Relaxed point defects in BaSr3Ga2Nb2O12 (P4/nmm)

Each is one defect in a periodic cell, named by the atoms that it adds and removes. Nearby atoms may have rearranged, and its site needn't be the most stable one. Unless it was free, the lattice is the bulk crystal's, which may come from another functional.

One O vacancy (Ba8Ga16Nb16O95Sr24), relaxed in r2SCAN:
159
Lattice="11.2224 0 0 0 11.2224 0 11.2224 11.2224 15.8761" pbc="T T T"
Ba 4.147 1.403 0.033
Ba 9.881 1.403 0.033
Ba 1.403 4.147 0.033
O 4.194 4.194 0.034
Ba 7.014 4.208 0.004
O 9.834 4.194 0.034
Ba 4.208 7.014 0.004
Ba 9.82 7.014 0.004
O 4.194 9.834 0.034
Ba 7.014 9.82 0.004
O 9.834 9.834 0.034
Ba 1.403 9.881 0.033
O 5.618 5.618 2.047
O 8.41 5.618 2.047
Ga 7.014 7.014 2.023
Ga 12.625 7.014 2.015
O 5.618 8.41 2.047
O 8.41 8.41 2.047
Ga 7.014 12.625 2.015
O 5.615 2.805 2.068
O 8.413 2.805 2.068
Nb 4.204 4.204 2.063
Nb 9.824 4.204 2.063
O 2.805 5.615 2.068
O 11.223 5.615 2.068
O 2.805 8.413 2.068
O 11.223 8.413 2.068
Nb 4.204 9.824 2.063
Nb 9.824 9.824 2.063
O 5.615 11.223 2.068
O 8.413 11.223 2.068
O 2.817 2.817 2.152
O 11.211 2.817 2.152
O 2.817 11.211 2.152
O 11.211 11.211 2.152
Ga 12.625 12.625 2.738
Sr 7.014 4.231 3.997
O 4.265 4.265 4.021
O 9.763 4.265 4.021
Sr 12.625 4.319 4.021
Sr 4.231 7.014 3.997
O 7.014 7.014 4.013
Sr 9.797 7.014 3.997
O 12.625 7.014 4.005
Sr 12.625 9.709 4.021
O 4.265 9.763 4.021
Sr 7.014 9.797 3.997
O 9.763 9.763 4.021
Sr 4.319 12.625 4.021
O 7.014 12.625 4.005
Sr 9.709 12.625 4.021
O 11.242 11.242 5.834
O 14.009 11.242 5.834
O 11.242 14.009 5.834
O 14.009 14.009 5.834
O 5.613 5.613 6.005
O 8.415 5.613 6.005
O 11.228 5.608 5.974
O 14.022 5.608 5.974
Nb 7.014 7.014 5.984
Nb 12.625 7.014 5.982
O 5.613 8.415 6.005
O 8.415 8.415 6.005
O 11.228 8.42 5.974
O 14.022 8.42 5.974
Ga 9.815 9.815 5.967
Ga 15.435 9.815 5.967
O 5.608 11.228 5.974
O 8.42 11.228 5.974
Nb 7.014 12.625 5.982
Nb 12.625 12.625 5.976
O 5.608 14.022 5.974
O 8.42 14.022 5.974
Ga 9.815 15.435 5.967
Ga 15.435 15.435 5.967
Sr 9.809 7.014 7.939
O 12.625 7.014 7.947
Sr 15.441 7.014 7.939
Sr 7.014 9.809 7.939
O 9.86 9.86 7.909
O 15.39 9.86 7.909
O 7.014 12.625 7.947
O 12.625 12.625 7.891
Sr 7.014 15.441 7.939
O 9.86 15.39 7.909
O 15.39 15.39 7.909
O 7.014 7.014 7.951
Sr 12.625 9.787 7.964
Sr 9.787 12.625 7.964
Sr 15.464 12.625 7.964
Sr 12.625 15.464 7.964
Ga 7.014 7.014 9.891
Ga 12.625 7.014 9.911
O 8.423 8.423 9.865
O 11.224 8.419 9.89
O 14.027 8.419 9.89
O 16.828 8.423 9.865
Nb 9.823 9.823 9.902
Nb 15.427 9.823 9.902
O 8.419 11.224 9.89
O 11.225 11.225 9.872
O 14.025 11.225 9.872
O 16.832 11.224 9.89
Ga 7.014 12.625 9.911
Ga 12.625 12.625 9.909
O 8.419 14.027 9.89
O 11.225 14.025 9.872
O 14.025 14.025 9.872
O 16.832 14.027 9.89
Nb 9.823 15.427 9.902
Nb 15.427 15.427 9.902
O 8.423 16.828 9.865
O 11.224 16.832 9.89
O 14.027 16.832 9.89
O 16.828 16.828 9.865
O 12.625 12.625 11.814
O 18.236 18.236 11.842
O 9.812 9.812 11.856
Sr 12.625 9.829 11.884
O 15.439 9.812 11.856
Sr 18.236 9.827 11.872
Sr 9.829 12.625 11.884
Sr 15.422 12.625 11.884
O 18.236 12.625 11.865
O 9.812 15.439 11.856
Sr 12.625 15.422 11.884
O 15.439 15.439 11.856
Sr 18.236 15.423 11.872
Sr 9.827 18.236 11.872
O 12.625 18.236 11.865
Sr 15.423 18.236 11.872
Ga 9.823 9.823 13.847
Ga 15.427 9.823 13.847
O 11.213 11.213 13.76
O 14.037 11.213 13.76
O 16.834 11.221 13.812
O 19.638 11.221 13.812
Nb 12.625 12.625 13.814
Nb 18.236 12.625 13.842
O 11.213 14.037 13.76
O 14.037 14.037 13.76
O 16.834 14.029 13.812
O 19.638 14.029 13.812
Ga 9.823 15.427 13.847
Ga 15.427 15.427 13.847
O 11.221 16.834 13.812
O 14.029 16.834 13.812
O 16.832 16.832 13.8
O 19.64 16.832 13.8
Nb 12.625 18.236 13.842
Nb 18.236 18.236 13.821
O 11.221 19.638 13.812
O 14.029 19.638 13.812
O 16.832 19.64 13.8
O 19.64 19.64 13.8
O 12.625 12.625 15.709
O 18.236 18.236 15.823
O 18.236 12.625 15.852
O 12.625 18.236 15.852
